Relaxed structures: In2Ga3P3S3

In In2Ga3P3S3, every S atom was replaced by O, Se or Te. Each began in the structure of In2Ga3P3S3, and the atoms and the lattice relaxed within its symmetry.

In2Ga3P3O3 (Pmm2), relaxed in PBEsol:
{"group": "Pmm2", "cell": {"a": 3.739, "b": 11.366, "c": 5.285}, "sites": [["Ga", "1a", 0, 0, 0.0494], ["Ga", "2h", 0.5, 0.1742, 0.5437], ["In", "2g", 0, 0.3382, 0.9536], ["O", "1b", 0, 0.5, 0.0864], ["O", "2h", 0.5, 0.3025, 0.7653], ["P", "1c", 0.5, 0, 0.786], ["P", "2g", 0, 0.1757, 0.284]]}

In2Ga3P3Se3 (Pmm2), relaxed in PBEsol:
{"group": "Pmm2", "cell": {"a": 3.928, "b": 12.054, "c": 5.536}, "sites": [["Ga", "1a", 0, 0, 0.0089], ["Ga", "2h", 0.5, 0.1549, 0.5054], ["In", "2g", 0, 0.3332, 0.0112], ["P", "1c", 0.5, 0, 0.7664], ["P", "2g", 0, 0.1562, 0.2637], ["Se", "1b", 0, 0.5, 0.286], ["Se", "2h", 0.5, 0.3368, 0.6967]]}

In2Ga3P3Te3 (Pmm2), relaxed in PBEsol:
{"group": "Pmm2", "cell": {"a": 4.021, "b": 12.622, "c": 5.676}, "sites": [["Ga", "1a", 0, 0, 0.9972], ["Ga", "2h", 0.5, 0.1436, 0.4948], ["In", "2g", 0, 0.32, 0.0308], ["P", "1c", 0.5, 0, 0.7621], ["P", "2g", 0, 0.1456, 0.261], ["Te", "1b", 0, 0.5, 0.3044], ["Te", "2h", 0.5, 0.3332, 0.689]]}

In2Ga3P3Se3 (Pmm2), held on the lattice of In2Ga3P3S3, relaxed in r2SCAN:
{"group": "Pmm2", "cell": {"a": 3.9, "b": 11.934, "c": 5.483}, "sites": [["Ga", "1a", 0, 0, 0.0083], ["Ga", "2h", 0.5, 0.1553, 0.505], ["In", "2g", 0, 0.3339, 0.011], ["P", "1c", 0.5, 0, 0.7663], ["P", "2g", 0, 0.1563, 0.2635], ["Se", "1b", 0, 0.5, 0.2885], ["Se", "2h", 0.5, 0.3377, 0.6965]]}

In2Ga3P3Se3 (Pmm2), held on the lattice of In2Ga3P3S3, relaxed in PBEsol:
{"group": "Pmm2", "cell": {"a": 3.881, "b": 11.855, "c": 5.452}, "sites": [["Ga", "1a", 0, 0, 0.0092], ["Ga", "2h", 0.5, 0.1572, 0.5064], ["In", "2g", 0, 0.3351, 0.0099], ["P", "1c", 0.5, 0, 0.7664], ["P", "2g", 0, 0.1574, 0.2634], ["Se", "1b", 0, 0.5, 0.297], ["Se", "2h", 0.5, 0.3429, 0.6915]]}
